Relaxed crystal structures

Ca4As2Te (I-42d), relaxed in r2SCAN+rVV10:
{"group": "I-42d", "cell": {"a": 9.09, "c": 9.011}, "sites": [["Ca", "16e", 0.0733, 0.1731, 0.3167], ["As", "8d", 0.3693, 0.25, 0.125], ["Te", "4a", 0, 0, 0]]}

Mg4Sb2Te (I-42d), relaxed in r2SCAN+rVV10:
{"group": "I-42d", "cell": {"a": 8.703, "c": 8.847}, "sites": [["Mg", "16e", 0.0859, 0.1632, 0.3015], ["Sb", "8d", 0.3652, 0.25, 0.125], ["Te", "4a", 0, 0, 0]]}

Ca4N2S (I41/amd), relaxed in r2SCAN+rVV10:
{"group": "I4_1/amd", "origin": 2, "cell": {"a": 7.945, "c": 9.003}, "sites": [["Ca", "16h", 0, 0.0604, 0.7425], ["N", "8c", 0, 0, 0], ["S", "4b", 0, 0.25, 0.375]]}

Ca4As2S (Fd-3m), relaxed in r2SCAN+rVV10:
{"group": "Fd-3m", "origin": 2, "cell": {"a": 12.034}, "sites": [["Ca", "32e", 0.2395, 0.2395, 0.2395], ["As", "16c", 0, 0, 0], ["S", "8b", 0.375, 0.375, 0.375]]}

Ca4Sb2Te (Fd-3m), relaxed in r2SCAN+rVV10:
{"group": "Fd-3m", "origin": 2, "cell": {"a": 13.054}, "sites": [["Ca", "32e", 0.236, 0.236, 0.236], ["Sb", "16c", 0, 0, 0], ["Te", "8b", 0.375, 0.375, 0.375]]}
